Relaxed point defects in Ca3Ga2O6 (I4/mmm)

Each is one defect in a periodic cell, named by the atoms that it adds and removes. Nearby atoms may have rearranged, and its site needn't be the most stable one. Unless it was free, the lattice is the bulk crystal's, which may come from another functional.

F in place of one O atom (Ca27FGa18O53, charge -1), relaxed in HSE06:
99
Lattice="11.298 0 0 0 11.298 0 5.649 5.649 9.4789" pbc="T T T"
Ca 3.718 3.748 0.007
Ca 3.727 7.523 0.026
Ca 11.303 7.579 0.038
Ca 11.296 11.29 0.041
Ca 3.749 11.313 0.096
O 7.576 1.886 1.396
O 5.643 3.665 1.412
O 9.457 3.767 1.433
O 7.624 5.636 1.425
O 7.574 9.422 1.362
O 1.86 3.73 1.475
Ga 5.695 5.632 1.482
O 9.426 7.525 1.514
O 5.64 7.62 1.504
O 11.277 1.847 1.603
O 3.703 5.631 1.553
O 1.899 7.564 1.605
O 11.267 9.436 1.583
O 1.876 11.287 1.643
O 5.669 11.301 1.648
O 3.751 1.87 1.74
O 11.318 5.666 1.688
O 9.395 11.305 1.794
Ga 5.709 1.882 1.942
Ga 9.434 5.639 1.906
O 3.771 9.446 1.944
Ga 1.856 1.902 2.034
Ga 9.391 1.918 1.975
Ga 1.863 5.627 1.984
Ga 5.718 9.426 2
Ga 9.38 9.395 1.983
Ga 1.864 9.406 2.096
Ca 3.914 3.888 3.393
Ca 3.917 7.336 3.355
Ca 11.3 11.294 3.354
Ca 3.769 11.381 3.439
Ca 7.52 3.842 3.462
Ca 11.206 3.757 3.501
O 5.694 5.604 3.541
Ca 7.516 7.442 3.455
Ca 11.211 7.591 3.493
Ca 7.526 11.305 3.509
O 9.313 5.591 3.749
O 13.327 5.56 3.815
O 9.356 9.255 3.838
O 6.032 9.365 3.813
O 5.836 13.276 3.777
O 9.348 13.409 3.816
O 12.863 9.492 3.928
O 13.026 13.122 3.888
F 10.858 11.382 5.529
O 3.954 7.47 5.629
O 4.137 11.287 5.627
O 3.97 3.821 5.65
O 7.51 3.884 5.743
O 11.172 3.963 5.711
O 11.22 7.221 5.678
O 7.478 7.263 5.699
O 7.532 11.43 5.711
Ca 5.693 5.623 5.868
Ca 9.377 5.642 5.949
Ca 13.097 5.629 6.001
Ca 5.664 9.372 5.983
Ca 5.699 13.233 5.983
Ca 13.178 9.382 6.14
Ca 9.405 9.545 6.114
Ca 9.377 13.154 6.085
Ca 13.11 13.222 6.144
Ga 7.517 7.47 7.537
Ga 11.252 7.478 7.507
Ga 15.113 7.483 7.483
O 13.219 11.303 7.531
Ga 15.14 11.309 7.454
Ga 15.109 15.097 7.496
O 11.285 9.392 7.602
Ga 7.471 11.323 7.559
Ga 7.525 15.115 7.601
Ga 11.243 15.119 7.557
O 7.488 9.38 7.731
O 11.27 13.21 7.702
O 13.194 7.53 7.769
O 15.079 9.402 7.833
O 13.185 15.07 7.752
O 9.32 11.279 7.943
O 7.521 13.23 7.937
O 15.064 13.195 7.878
O 15.051 5.645 8.03
O 5.651 7.505 8.018
O 9.393 7.544 8.024
O 5.649 15.082 8.014
O 7.547 5.648 8.113
O 11.298 5.657 8.132
O 5.659 11.309 8.125
O 9.403 15.071 8.117
Ga 11.306 11.294 8.259
Ca 13.232 9.382 9.425
Ca 13.217 13.208 9.445
Ca 13.205 5.654 9.471
Ca 5.65 9.372 9.467

One interstitial O atom (Ca27Ga18O55, net moment 1 μB), relaxed in r2SCAN with the lattice free:
100
Lattice="-11.1953 0.002 -0.0112 0.002 -11.4236 -0.0024 -5.5861 -5.7088 9.5639" pbc="T T T"
O -1.85 -2.062 0.002
Ca -11.191 -7.606 0.08
Ca -11.246 -3.765 0.088
Ca -0.072 -0.074 0.07
O -3.781 -9.541 1.216
O -3.702 -5.676 1.268
O -7.435 -9.503 1.438
O -7.459 -1.915 1.44
O -3.786 -1.921 1.383
O -1.897 -7.647 1.539
O -7.436 -5.709 1.533
O -9.325 -11.414 1.579
O -5.604 -11.437 1.558
O -1.874 -11.342 1.622
O -9.308 -7.608 1.641
O -5.564 -7.595 1.591
O -9.357 -3.817 1.55
O -5.589 -3.814 1.575
O -11.219 -5.737 1.75
O -11.186 -9.486 1.942
Ga -5.572 -9.521 1.869
Ga -5.532 -5.703 1.909
O -11.151 -1.886 1.912
Ga -5.617 -1.909 1.892
Ga -1.902 -1.898 1.932
Ga -9.276 -9.526 2.048
Ga -1.972 -9.498 1.962
Ga -9.296 -5.706 2.014
Ga -1.947 -5.748 2.028
O -1.872 -3.854 1.995
Ga -9.266 -1.898 2.025
Ca -11.366 -11.431 3.433
Ca -11.122 -3.81 3.45
Ca -7.391 -11.407 3.516
Ca -3.77 -11.423 3.534
Ca -7.39 -7.651 3.509
Ca -11.33 -7.58 3.456
Ca -7.393 -3.813 3.524
Ca -3.769 -3.739 3.519
Ca -3.783 -7.64 3.58
O -5.499 -13.348 3.736
O -5.575 -9.52 3.74
O -13.308 -13.104 3.787
O -13.406 -9.509 3.795
O -13.255 -6.002 3.85
O -5.436 -5.689 3.763
O -9.057 -13.438 3.859
O -8.946 -9.538 3.876
O -9.225 -5.598 3.87
O -11.554 -3.748 5.644
O -7.236 -11.688 5.714
O -11.267 -11.347 5.678
O -11.348 -7.824 5.658
O -7.087 -3.783 5.742
O -3.893 -11.388 5.798
O -3.859 -7.717 5.793
O -7.237 -7.429 5.753
O -3.749 -3.753 5.79
Ca -13.125 -13.333 6.019
Ca -5.535 -13.338 5.961
Ca -13.123 -9.532 6.018
Ca -5.575 -9.488 6.011
Ca -5.563 -5.725 6.016
Ca -13.121 -5.637 6.045
Ca -9.186 -13.27 6.073
Ca -9.382 -9.517 6.075
Ca -9.155 -5.737 6.116
Ga -11.226 -15.21 7.471
Ga -7.368 -11.46 7.548
Ga -11.209 -11.42 7.537
Ga -11.235 -7.629 7.495
Ga -14.949 -15.215 7.648
O -9.32 -15.191 7.583
Ga -7.342 -15.205 7.58
Ga -14.987 -11.408 7.642
O -7.445 -9.566 7.59
Ga -14.907 -7.635 7.621
Ga -7.415 -7.618 7.632
O -9.362 -7.6 7.692
O -9.286 -11.456 7.798
O -11.2 -13.315 7.948
O -14.899 -5.725 7.875
O -11.195 -5.697 7.854
O -7.446 -5.632 7.906
O -7.413 -13.361 8.023
O -14.952 -13.298 7.977
O -13.079 -11.417 7.973
O -14.932 -9.525 8.016
O -11.151 -9.542 8.021
O -13.052 -7.635 8.02
O -13.079 -15.213 8.061
O -5.53 -7.616 8.179
O -5.531 -15.259 8.335
O -5.616 -11.389 8.305
Ca -13.051 -13.315 9.548
Ca -9.316 -13.31 9.47
Ca -13.049 -9.54 9.549
Ca -9.258 -9.474 9.458
Ca -9.252 -5.787 9.481
Ca -13.051 -5.693 9.529

One interstitial H atom (Ca27Ga18HO54, charge +1), loosely relaxed in r2SCAN:
100
Lattice="11.298 0 0 0 11.298 0 5.649 5.649 9.4789" pbc="T T T"
Ca 7.562 3.786 0.031
Ca 3.737 3.781 0.05
Ca 11.295 7.612 0.056
Ca 11.292 11.293 0.092
Ca 11.299 3.75 0.16
O 5.651 7.519 1.172
O 7.512 1.9 1.443
O 7.554 5.672 1.427
O 3.78 9.378 1.42
O 7.519 9.38 1.401
O 1.927 11.29 1.41
O 9.37 11.292 1.431
O 3.785 1.903 1.501
O 3.749 5.672 1.458
O 1.814 7.566 1.517
O 9.48 7.567 1.533
O 5.648 11.28 1.49
O 11.296 1.85 1.702
O 1.884 3.762 1.791
O 5.655 3.809 1.788
O 9.41 3.76 1.766
Ga 5.651 9.377 1.792
Ga 5.654 1.876 1.93
O 11.295 5.627 1.927
Ga 5.658 5.731 1.852
O 11.296 9.5 1.88
Ga 1.932 1.83 1.993
Ga 9.356 1.836 1.979
Ga 1.916 5.703 2.042
Ga 9.378 5.7 2.036
Ga 1.945 9.451 1.961
Ga 9.348 9.45 1.965
Ca 11.284 3.678 3.413
Ca 3.82 3.902 3.43
Ca 7.492 3.89 3.442
Ca 11.32 7.596 3.426
Ca 3.819 7.586 3.511
Ca 7.488 7.589 3.514
Ca 3.855 11.264 3.464
Ca 7.443 11.26 3.472
Ca 11.281 11.352 3.456
O 5.659 5.868 3.723
O 5.657 9.355 3.667
O 13.48 9.42 3.798
O 9.1 9.458 3.799
O 13.188 12.926 3.844
O 5.663 12.992 3.77
O 9.385 12.958 3.835
O 9.069 5.806 3.857
O 13.497 5.849 3.864
O 11.299 4.301 5.527
H 11.287 9.451 5.559
O 11.308 10.473 5.617
O 7.371 3.639 5.675
O 3.908 3.671 5.67
O 11.209 7.848 5.674
O 3.998 7.688 5.76
O 7.35 7.693 5.769
O 3.953 11.228 5.773
O 7.351 11.238 5.779
Ca 5.659 9.416 5.943
Ca 5.663 5.735 5.983
Ca 9.081 9.393 6.042
Ca 13.531 9.41 6.035
Ca 9.123 13.145 6.049
Ca 13.467 13.149 6.047
Ca 5.651 13.189 5.97
Ca 13.131 5.728 6.072
Ca 9.486 5.773 6.059
O 11.298 13.053 6.895
Ga 11.293 14.988 7.262
Ga 11.298 11.2 7.416
Ga 11.291 7.668 7.55
Ga 7.494 15.081 7.524
Ga 15.11 15.086 7.524
Ga 7.476 7.549 7.625
Ga 15.127 7.549 7.609
Ga 7.441 11.293 7.649
Ga 15.158 11.291 7.645
O 7.626 5.636 7.781
O 14.969 5.644 7.822
O 13.224 7.633 7.762
O 9.406 11.341 7.807
O 13.194 11.336 7.796
O 9.489 14.957 7.833
O 13.107 14.964 7.815
O 11.301 5.778 7.862
O 9.362 7.619 7.868
O 7.47 13.202 7.923
O 15.123 13.204 7.912
O 7.477 9.44 8.093
O 15.121 9.431 8.087
O 5.649 15.147 8.115
O 5.654 7.464 8.17
O 11.294 9.453 8.245
O 5.646 11.323 8.297
Ca 9.468 5.647 9.408
Ca 13.124 5.642 9.409
Ca 13.286 13.182 9.45
Ca 9.31 13.179 9.46

One interstitial H atom (Ca27Ga18HO54, charge -1), loosely relaxed in r2SCAN:
100
Lattice="11.298 0 0 0 11.298 0 5.649 5.649 9.4789" pbc="T T T"
Ca 7.528 7.532 0.137
Ca 11.305 7.534 0.137
O 3.764 1.88 1.258
O 9.415 3.731 1.326
O 3.768 5.649 1.332
O 3.767 9.415 1.332
O 9.414 11.334 1.331
O 1.896 3.756 1.382
O 5.635 3.758 1.385
O 1.895 11.305 1.383
O 5.636 11.306 1.382
O 7.5 1.883 1.71
O 11.323 1.881 1.707
O 7.523 5.645 1.708
O 11.31 5.645 1.702
O 7.523 9.418 1.709
O 11.31 9.419 1.704
Ga 1.935 1.882 1.834
Ga 5.592 1.882 1.834
O 1.905 7.531 1.796
O 5.628 7.533 1.797
Ga 9.412 1.885 1.908
Ga 1.934 5.597 1.937
Ga 5.598 5.599 1.94
O 9.415 7.531 1.863
Ga 1.934 9.466 1.941
Ga 5.598 9.468 1.941
Ga 9.417 5.554 2.038
Ga 9.417 9.508 2.037
Ca 3.765 3.705 3.52
Ca 7.491 3.688 3.464
Ca 11.338 3.684 3.465
Ca 3.764 7.541 3.478
Ca 7.534 7.531 3.482
Ca 11.297 7.534 3.48
Ca 3.765 11.359 3.521
Ca 7.497 11.38 3.463
Ca 11.333 11.378 3.465
O 5.452 13.182 3.693
O 13.373 13.181 3.693
O 9.419 5.088 3.828
O 5.466 5.424 3.777
O 13.353 5.42 3.776
O 5.464 9.639 3.779
O 13.364 9.641 3.778
O 9.414 9.974 3.828
O 9.417 13.178 3.773
H 9.416 7.525 4.739
O 6.971 7.533 5.647
O 11.86 7.533 5.643
O 7.319 3.579 5.696
O 11.52 3.583 5.698
O 3.77 7.526 5.698
O 7.317 11.488 5.696
O 11.524 11.474 5.697
O 3.767 3.57 5.779
O 3.767 11.496 5.78
Ca 5.57 5.614 6.01
Ca 9.414 5.648 5.994
Ca 13.265 5.616 6.009
Ca 9.421 9.416 5.993
Ca 5.571 9.454 6.011
Ca 13.257 9.456 6.008
Ca 5.592 13.183 5.95
Ca 9.412 13.188 5.994
Ca 13.24 13.181 5.952
Ga 7.441 7.533 7.437
Ga 11.393 7.533 7.433
Ga 7.481 11.353 7.535
Ga 11.349 11.352 7.536
Ga 7.483 15.015 7.535
Ga 11.351 15.011 7.537
O 9.417 7.532 7.613
Ga 15.063 7.536 7.564
Ga 15.067 11.358 7.638
Ga 15.066 15.013 7.638
O 9.415 11.323 7.681
O 9.417 15.044 7.685
O 7.53 5.64 7.767
O 11.305 5.638 7.763
O 15.066 5.624 7.766
O 7.532 9.427 7.762
O 11.302 9.426 7.769
O 15.064 9.448 7.76
O 5.613 7.535 8.142
O 13.216 7.534 8.145
O 5.642 11.313 8.087
O 13.191 11.314 8.088
O 7.532 13.183 8.147
O 11.3 13.18 8.149
O 5.643 15.054 8.086
O 13.192 15.052 8.088
O 15.067 13.186 8.216
Ca 9.415 5.642 9.336
Ca 9.415 9.421 9.338
Ca 5.657 9.424 9.475
Ca 13.172 9.425 9.476
Ca 9.416 13.181 9.477
Ca 5.655 16.941 9.475
Ca 13.175 16.94 9.475

One interstitial Ag atom (AgCa27Ga18O54), relaxed in r2SCAN with the lattice free:
100
Lattice="-11.2975 0 0.0001 0 -11.4511 0 -5.6488 5.7256 9.5052" pbc="T T T"
Ca -11.299 -3.833 0.047
Ca -11.299 0.015 0.048
Ca -11.294 -7.634 0.059
O -7.504 -9.582 1.277
O -3.799 -9.576 1.339
O -7.504 -5.687 1.277
O -3.799 -5.693 1.339
O -7.545 -1.909 1.336
O -3.751 -1.909 1.4
O -1.96 -7.634 1.521
O -9.318 -7.634 1.562
O -5.658 -7.634 1.552
O -9.479 -3.805 1.585
O -5.651 -3.797 1.572
O -1.817 -3.815 1.611
O -9.479 -0.013 1.585
O -5.651 -0.021 1.572
O -1.817 -0.003 1.611
O -11.288 -9.431 1.728
O -11.288 -5.838 1.728
Ga -5.66 -9.553 1.831
Ga -5.66 -5.716 1.831
Ga -9.305 -9.523 1.895
Ga -1.981 -9.519 1.905
Ga -9.305 -5.745 1.896
Ga -1.981 -5.749 1.905
Ga -5.66 -1.909 1.857
Ga -9.359 -1.909 2.057
Ga -1.928 -1.909 2.079
O -11.296 -1.909 2.282
Ca -11.276 -4.18 3.291
Ca -11.276 0.363 3.291
Ca -11.347 -7.634 3.374
Ca -7.479 -7.634 3.481
Ca -3.834 -7.634 3.472
Ca -7.451 -3.811 3.491
Ca -3.868 -3.786 3.471
Ca -7.451 -0.006 3.491
Ca -3.868 -0.032 3.471
O -5.679 -5.719 3.698
O -5.651 -1.909 3.724
O -5.678 1.901 3.698
O -13.36 -5.79 3.773
O -9.172 -5.704 3.759
O -9.172 1.886 3.759
O -13.359 1.973 3.773
O -8.925 -1.909 3.872
O -2.369 -1.909 3.891
Ag -11.298 -1.908 4.818
O -11.168 -7.635 5.608
O -11.29 -4.074 5.565
O -11.29 0.257 5.565
O -7.35 -7.634 5.725
O -4.07 -7.634 5.705
O -4.005 -3.802 5.741
O -4.005 -0.016 5.741
O -7.294 -3.78 5.753
O -7.294 -0.038 5.753
Ca -5.664 -5.729 5.929
Ca -5.664 1.911 5.929
Ca -9.396 -5.759 6.023
Ca -13.204 -5.704 6.042
Ca -5.653 -1.909 5.975
Ca -13.204 1.887 6.042
Ca -9.397 1.941 6.023
Ca -13.668 -1.909 6.145
Ca -8.921 -1.909 6.138
Ga -11.291 -3.805 7.427
Ga -11.291 -0.012 7.426
Ga -11.285 3.817 7.467
Ga -15.156 -3.864 7.607
Ga -7.447 -3.859 7.617
Ga -15.156 0.046 7.607
Ga -7.447 0.042 7.617
Ga -15.146 3.817 7.551
Ga -7.467 3.817 7.586
O -13.219 -3.799 7.721
O -13.219 -0.019 7.72
O -13.198 3.817 7.676
O -9.38 -3.793 7.758
O -11.304 -1.909 7.824
O -9.38 -0.024 7.758
O -9.393 3.817 7.837
O -15.071 -5.752 7.917
O -11.302 -5.722 7.912
O -7.522 -5.742 7.919
O -15.142 -1.909 7.935
O -7.452 -1.909 7.941
O -15.07 1.935 7.917
O -11.302 1.905 7.912
O -7.523 1.925 7.919
O -5.647 -3.854 8.247
O -5.647 0.036 8.246
O -5.656 3.817 8.294
Ca -13.178 -5.755 9.426
Ca -9.421 -5.757 9.445
Ca -13.165 -1.909 9.411
Ca -9.432 -1.909 9.423
Ca -13.178 1.938 9.426
Ca -9.421 1.939 9.446

One Ga vacancy (Ca27Ga17O54, net moment 1 μB), relaxed in r2SCAN:
98
Lattice="11.298 0 0 0 11.298 0 -16.9471 -16.9471 9.4789" pbc="T T T"
Ca 7.457 3.627 0.022
Ca 7.457 7.673 0.022
Ca -0.018 0.001 0.114
Ca 7.626 0.001 0.072
Ca 0.043 3.8 0.188
Ca 0.042 7.499 0.188
O 7.516 5.65 1.182
O 3.769 -1.919 1.323
O 3.769 1.921 1.323
O 3.83 5.65 1.382
O -1.893 3.76 1.546
O -1.893 7.539 1.546
O 7.54 -1.812 1.612
O 7.54 1.813 1.612
O 5.685 3.749 1.57
O 1.899 3.802 1.583
O 1.899 7.498 1.583
O 5.685 7.551 1.569
O 1.899 0.001 1.668
O 0.035 -1.897 1.799
O -1.808 0.001 1.791
O 5.578 0.001 1.776
O 0.035 1.898 1.799
Ga 5.693 5.65 1.831
Ga 5.607 -1.883 1.923
Ga 5.607 1.884 1.924
Ga -1.991 5.65 1.936
Ga 1.98 -1.926 1.981
Ga 1.98 1.927 1.981
O -0.011 5.65 1.955
Ga 1.984 5.65 2.007
Ga -1.897 -1.916 2.096
Ga -1.897 1.917 2.096
Ca 0.144 0.001 3.308
Ca -3.846 -3.755 3.537
Ca -0.022 -3.76 3.491
Ca 3.865 -3.809 3.499
Ca -3.856 0.001 3.479
Ca -3.846 3.756 3.537
Ca -0.022 3.761 3.491
Ca 3.865 3.81 3.499
Ca 3.781 0 3.569
O -5.641 -5.648 3.692
O -2.259 -5.648 3.769
O 2.295 -5.648 3.82
O -5.7 -1.998 3.767
O 2.078 -1.894 3.835
O 2.078 1.895 3.836
O -5.699 2 3.767
O -1.931 -2.073 3.948
O -1.931 2.074 3.948
O -0.195 0 5.649
O -4.119 -7.395 5.739
O 0.252 -7.302 5.696
O 0.253 -3.995 5.697
O -4.119 -3.902 5.74
O -7.068 0.001 5.705
O -3.993 0 5.703
O -7.422 -7.562 5.764
O -7.422 -3.735 5.764
Ca -5.587 -9.379 5.947
Ca -5.705 -5.648 5.942
Ca -5.587 -1.918 5.947
Ca -9.3 -5.648 6.021
Ca -2.084 -5.648 5.982
O -10.215 0.001 6.044
Ca -9.386 -9.088 6.09
Ca -9.386 -2.209 6.09
Ca -1.775 -9.475 6.272
Ca -1.776 -1.822 6.272
Ga -7.27 -11.297 7.511
Ga -3.793 -11.298 7.556
Ga -7.46 -7.524 7.622
Ga -3.871 -7.512 7.572
O -13.246 -7.369 7.6
Ga -11.292 -7.388 7.555
O -13.246 -3.928 7.6
Ga -11.292 -3.909 7.555
Ga -7.46 -3.773 7.622
Ga -3.871 -3.785 7.572
O -13.258 -11.297 7.789
O -11.25 -13.405 7.918
O -3.711 -13.238 7.903
O -7.855 -12.978 7.895
O -7.855 -9.617 7.895
O -3.711 -9.357 7.902
O -11.25 -9.19 7.917
O -9.284 -7.395 7.968
O -7.303 -5.648 7.951
O -9.284 -3.902 7.968
O -3.961 -5.648 8.081
O -5.725 -7.733 8.229
O -5.725 -3.564 8.229
O -5.562 -11.297 8.284
O -11.267 -5.648 8.283
Ca -13.082 -13.098 9.382
Ca -13.082 -9.497 9.382
Ca -13.257 -5.648 9.462
